Relaxed structures: Fd-3m Ge(111) on Cccm SrGa2Te4(110)

6 cells of Ge(111) on 1 of SrGa2Te4(110), with [1-21] along [1-10]; the film is strained by −2.4% and −2.8% in the plane and +1.5% along its normal. The learned potential PET-MAD placed the film on the substrate, for up to three pairs of terminations. DFT then relaxed up to 6 Å on each side of the interface, with the rest of the substrate held and the rest of the film rigid, and the same atoms of each slab alone.

The interface (Ga16Ge84H6Sr8Te32), relaxed in r2SCAN+rVV10:
146
Lattice="6.7384 0 0 0 11.715 0 0 0 60.48" pbc="T T F"
Te 1.869 1.931 6.79
Te 3.309 6.073 7.716
Ga 0.718 0.594 8.463
Ga 1.041 5.938 8.657
Te 4.955 0.034 8.891
Sr 3.343 3.017 9.573
Te 6.688 3.875 9.764
Te 6.698 7.962 9.847
Sr 3.357 8.728 9.92
Te 1.812 0.013 10.776
Ga 5.89 5.867 11.325
Ga 5.971 11.713 11.352
Te 3.276 5.843 11.663
Te 5.017 2.04 12.724
Te 5.017 9.675 12.724
Te 6.737 5.857 13.802
Ga 4.105 0 14.13
Ga 4.097 5.857 14.143
Te 1.543 0 14.691
Sr 6.709 2.929 15.638
Te 3.339 3.817 15.638
Te 3.339 7.897 15.638
Sr 6.709 8.786 15.638
Te 5.136 0 16.584
Ga 2.574 0 17.145
Ga 2.582 5.857 17.132
Te 6.68 5.857 17.473
Te 1.662 2.04 18.551
Te 1.662 9.675 18.551
Te 3.383 5.857 19.629
Ga 0.751 0 19.957
Ga 0.743 5.857 19.97
Te 4.927 0 20.518
Sr 3.354 2.929 21.465
Te 6.723 3.817 21.465
Te 6.723 7.897 21.465
Sr 3.354 8.786 21.465
Te 1.781 0 22.411
Ga 5.958 0 22.972
Ga 5.966 5.857 22.959
Te 3.326 5.857 23.3
Te 5.046 2.04 24.378
Te 5.046 9.675 24.378
Te 0.05 5.719 25.427
Ga 4.19 0.026 25.824
Ga 4.137 5.779 25.824
Te 1.695 0.2 26.567
Sr 0.208 8.731 26.86
Te 3.325 3.752 27.325
Te 3.554 7.768 27.433
Sr 6.644 2.981 27.523
Te 5.331 11.582 28.207
Ga 2.799 5.707 29.037
Te 0.127 6.154 28.995
Ga 2.858 0.258 29.053
Te 1.572 9.699 29.644
Ge 6.564 2.987 30.933
Ge 3.141 1.126 31.386
Ge 3.228 5.072 31.389
Ge 6.583 6.729 31.553
Ge 6.726 10.753 31.618
Ge 3.054 8.978 31.763
Ge 5.488 1.123 32.074
Ge 1.958 3.107 32.137
Ge 5.449 8.784 32.168
Ge 5.452 4.74 32.263
Ge 2.073 6.893 32.455
Ge 2.145 11.015 32.662
Ge 5.437 1.017 34.607
Ge 2.064 3.031 34.631
Ge 5.42 4.88 34.714
Ge 5.4 8.81 34.68
Ge 2.047 6.9 34.859
Ge 2.076 10.88 35.018
Ge 0.898 1.145 35.616
Ge 4.288 2.941 35.571
Ge 0.921 4.921 35.611
Ge 4.328 6.851 35.603
Ge 0.905 8.868 35.617
Ge 4.379 10.8 35.615
Ge 0.935 1.039 38.05
Ge 4.304 2.992 38.05
Ge 0.935 4.944 38.05
Ge 4.304 6.897 38.05
Ge 0.935 8.849 38.05
Ge 4.304 10.802 38.05
Ge 3.182 1.039 38.916
Ge 6.551 2.992 38.916
Ge 3.182 4.944 38.916
Ge 6.551 6.897 38.916
Ge 3.182 8.849 38.916
Ge 6.551 10.802 38.916
Ge 3.181 1.039 41.365
Ge 6.55 2.992 41.365
Ge 3.181 4.944 41.365
Ge 6.55 6.897 41.365
Ge 3.181 8.849 41.365
Ge 6.55 10.802 41.365
Ge 5.428 1.039 42.231
Ge 2.059 2.992 42.231
Ge 5.428 4.944 42.231
Ge 2.059 6.897 42.231
Ge 5.428 8.849 42.231
Ge 2.059 10.802 42.231
Ge 5.427 1.039 44.68
Ge 2.058 2.992 44.68
Ge 5.427 4.944 44.68
Ge 2.058 6.897 44.68
Ge 5.427 8.849 44.68
Ge 2.058 10.802 44.68
Ge 0.936 1.039 45.546
Ge 4.305 2.992 45.546
Ge 0.936 4.944 45.546
Ge 4.305 6.897 45.546
Ge 0.936 8.849 45.546
Ge 4.305 10.802 45.546
Ge 0.942 1.039 47.993
Ge 4.312 2.992 47.993
Ge 0.942 4.944 47.993
Ge 4.312 6.897 47.993
Ge 0.942 8.849 47.993
Ge 4.312 10.802 47.993
Ge 3.191 1.041 48.86
Ge 6.561 2.993 48.86
Ge 3.191 4.946 48.86
Ge 6.561 6.898 48.86
Ge 3.191 8.851 48.86
Ge 6.561 10.803 48.86
Ge 3.196 1.045 51.302
Ge 6.565 2.998 51.302
Ge 3.196 4.95 51.302
Ge 6.565 6.903 51.302
Ge 3.196 8.855 51.302
Ge 6.565 10.808 51.302
Ge 5.445 1.045 52.13
Ge 2.076 2.998 52.13
Ge 5.445 4.95 52.13
Ge 2.076 6.903 52.13
Ge 5.445 8.855 52.13
Ge 2.076 10.808 52.13
H 5.452 1.048 53.669
H 2.083 3.001 53.669
H 5.452 4.953 53.669
H 2.083 6.906 53.669
H 5.452 8.858 53.669
H 2.083 10.811 53.669

The strained slab of Fd-3m Ge(111) alone (Ge84H6), relaxed in r2SCAN+rVV10:
90
Lattice="6.7384 0 0 0 11.715 0 0 0 35.84" pbc="T T F"
Ge 3.222 1.052 6.577
Ge 3.222 4.957 6.577
Ge 3.222 8.862 6.577
Ge 6.716 3.004 7.636
Ge 6.716 6.909 7.636
Ge 6.716 10.814 7.636
Ge 2.361 3.005 7.819
Ge 2.361 6.91 7.819
Ge 2.361 10.815 7.819
Ge 5.337 1.052 7.864
Ge 5.337 4.957 7.865
Ge 5.337 8.862 7.865
Ge 2.047 3.005 10.294
Ge 2.047 6.91 10.294
Ge 2.047 10.815 10.294
Ge 5.429 1.053 10.362
Ge 5.429 4.958 10.362
Ge 5.429 8.863 10.362
Ge 0.951 1.053 11.197
Ge 4.292 3.005 11.21
Ge 0.951 4.958 11.197
Ge 4.292 6.91 11.21
Ge 0.951 8.863 11.197
Ge 4.292 10.815 11.21
Ge 0.944 1.054 13.647
Ge 4.313 3.006 13.647
Ge 0.944 4.959 13.647
Ge 4.313 6.911 13.647
Ge 0.944 8.864 13.647
Ge 4.313 10.816 13.647
Ge 3.191 1.054 14.513
Ge 6.56 3.006 14.513
Ge 3.191 4.959 14.513
Ge 6.56 6.912 14.513
Ge 3.191 8.864 14.513
Ge 6.56 10.816 14.513
Ge 3.19 1.054 16.962
Ge 6.56 3.006 16.962
Ge 3.19 4.959 16.962
Ge 6.56 6.911 16.962
Ge 3.19 8.864 16.962
Ge 6.56 10.816 16.962
Ge 5.437 1.054 17.828
Ge 2.068 3.006 17.828
Ge 5.437 4.959 17.828
Ge 2.068 6.912 17.828
Ge 5.437 8.864 17.828
Ge 2.068 10.816 17.828
Ge 5.436 1.054 20.278
Ge 2.067 3.006 20.278
Ge 5.436 4.959 20.278
Ge 2.067 6.911 20.278
Ge 5.436 8.864 20.278
Ge 2.067 10.816 20.278
Ge 0.945 1.054 21.143
Ge 4.314 3.006 21.143
Ge 0.945 4.959 21.143
Ge 4.314 6.912 21.143
Ge 0.945 8.864 21.143
Ge 4.314 10.816 21.143
Ge 0.952 1.054 23.591
Ge 4.321 3.006 23.591
Ge 0.952 4.959 23.591
Ge 4.321 6.911 23.591
Ge 0.952 8.864 23.591
Ge 4.321 10.816 23.591
Ge 3.201 1.055 24.457
Ge 6.57 3.008 24.457
Ge 3.201 4.96 24.457
Ge 6.57 6.913 24.457
Ge 3.201 8.865 24.457
Ge 6.57 10.818 24.457
Ge 3.205 1.06 26.9
Ge 6.574 3.012 26.9
Ge 3.205 4.965 26.9
Ge 6.574 6.917 26.9
Ge 3.205 8.87 26.9
Ge 6.574 10.822 26.9
Ge 5.454 1.06 27.727
Ge 2.085 3.013 27.727
Ge 5.454 4.965 27.727
Ge 2.085 6.918 27.727
Ge 5.454 8.87 27.727
Ge 2.085 10.823 27.727
H 5.461 1.063 29.267
H 2.092 3.015 29.267
H 5.461 4.968 29.267
H 2.092 6.921 29.267
H 5.461 8.873 29.267
H 2.092 10.825 29.267

The interface (Ga16Ge84H6Sr8Te32), relaxed in r2SCAN+rVV10:
146
Lattice="6.7384 0 0 0 11.715 0 0 0 60.48" pbc="T T F"
Te 3.03 3.853 6.747
Te 5.163 11.539 7.626
Sr 6.186 2.881 7.706
Ga 2.303 5.272 8.63
Te 6.57 5.973 8.883
Ga 3.248 11.635 9.162
Te 1.776 9.649 9.942
Te 1.751 1.942 9.999
Te 3.333 5.798 10.961
Ga 0.767 11.607 11.346
Ga 0.673 5.866 11.37
Te 4.946 11.703 11.904
Sr 3.324 2.929 12.872
Te 6.694 3.817 12.872
Te 6.694 7.897 12.872
Sr 3.324 8.786 12.872
Te 1.751 0 13.818
Ga 5.928 0 14.379
Ga 5.936 5.857 14.366
Te 3.296 5.857 14.708
Te 5.017 2.04 15.785
Te 5.017 9.675 15.785
Te 6.737 5.857 16.863
Ga 4.105 0 17.191
Ga 4.097 5.857 17.205
Te 1.543 0 17.752
Sr 6.709 2.929 18.699
Te 3.339 3.817 18.699
Te 3.339 7.897 18.699
Sr 6.709 8.786 18.699
Te 5.136 0 19.645
Ga 2.574 0 20.206
Ga 2.582 5.857 20.193
Te 6.68 5.857 20.535
Te 1.662 2.04 21.612
Te 1.662 9.675 21.612
Te 3.383 5.857 22.69
Ga 0.751 0 23.018
Ga 0.743 5.857 23.032
Te 4.927 0 23.579
Sr 3.354 2.929 24.526
Te 6.723 3.817 24.526
Te 6.723 7.897 24.526
Sr 3.354 8.786 24.526
Te 1.66 0.027 25.516
Ga 5.773 0.242 26.054
Ga 6.034 5.844 26.115
Te 3.445 5.696 26.465
Te 4.74 9.985 27.437
Te 4.85 2.226 27.468
Sr 1.123 9.342 28.145
Te 0.356 5.678 28.709
Te 1.281 1.19 28.889
Ga 4.482 5.112 29.002
Ga 3.806 0.363 29.055
Te 3.592 7.568 29.433
Ge 4.155 3.974 31.243
Ge 0.812 9.732 31.221
Ge 0.857 1.791 31.433
Ge 4.155 11.693 31.451
Ge 0.734 5.909 31.551
Ge 4.098 7.866 31.9
Ge 1.908 3.867 32.143
Ge 5.278 1.987 32.16
Ge 5.404 9.829 32.34
Ge 5.224 5.81 32.417
Ge 1.917 11.57 32.384
Ge 1.778 7.906 32.48
Ge 5.271 1.987 34.666
Ge 1.893 3.894 34.666
Ge 5.263 9.814 34.778
Ge 1.898 11.706 34.8
Ge 5.259 5.838 34.851
Ge 1.828 7.8 34.887
Ge 6.376 0.046 35.632
Ge 3.032 1.961 35.598
Ge 6.407 3.884 35.624
Ge 2.981 5.828 35.631
Ge 6.32 7.839 35.67
Ge 3.013 9.76 35.652
Ge 6.373 0.003 38.077
Ge 3.004 1.956 38.077
Ge 6.373 3.908 38.077
Ge 3.004 5.861 38.077
Ge 6.373 7.813 38.077
Ge 3.004 9.766 38.077
Ge 4.126 0.003 38.943
Ge 0.757 1.956 38.943
Ge 4.126 3.908 38.943
Ge 0.757 5.861 38.943
Ge 4.126 7.813 38.943
Ge 0.757 9.766 38.943
Ge 4.127 0.003 41.392
Ge 0.758 1.956 41.392
Ge 4.127 3.908 41.392
Ge 0.758 5.861 41.392
Ge 4.127 7.813 41.392
Ge 0.758 9.766 41.392
Ge 1.88 0.003 42.258
Ge 5.249 1.956 42.258
Ge 1.88 3.908 42.258
Ge 5.249 5.861 42.258
Ge 1.88 7.813 42.258
Ge 5.249 9.766 42.258
Ge 1.881 0.003 44.708
Ge 5.25 1.956 44.708
Ge 1.881 3.908 44.708
Ge 5.25 5.861 44.708
Ge 1.881 7.813 44.708
Ge 5.25 9.766 44.708
Ge 6.372 0.003 45.573
Ge 3.003 1.956 45.573
Ge 6.372 3.908 45.573
Ge 3.003 5.861 45.573
Ge 6.372 7.813 45.573
Ge 3.003 9.766 45.573
Ge 6.366 0.003 48.021
Ge 2.996 1.956 48.021
Ge 6.366 3.908 48.021
Ge 2.996 5.861 48.021
Ge 6.366 7.813 48.021
Ge 2.996 9.766 48.021
Ge 4.117 0.005 48.887
Ge 0.748 1.957 48.887
Ge 4.117 3.91 48.887
Ge 0.748 5.862 48.887
Ge 4.117 7.815 48.887
Ge 0.748 9.767 48.887
Ge 4.112 0.009 51.33
Ge 0.743 1.962 51.33
Ge 4.112 3.914 51.33
Ge 0.743 5.867 51.33
Ge 4.112 7.819 51.33
Ge 0.743 9.772 51.33
Ge 1.863 0.009 52.157
Ge 5.232 1.962 52.157
Ge 1.863 3.914 52.157
Ge 5.232 5.867 52.157
Ge 1.863 7.82 52.157
Ge 5.232 9.772 52.157
H 1.856 0.012 53.697
H 5.226 1.965 53.697
H 1.856 3.917 53.697
H 5.226 5.87 53.697
H 1.856 7.822 53.697
H 5.226 9.775 53.697
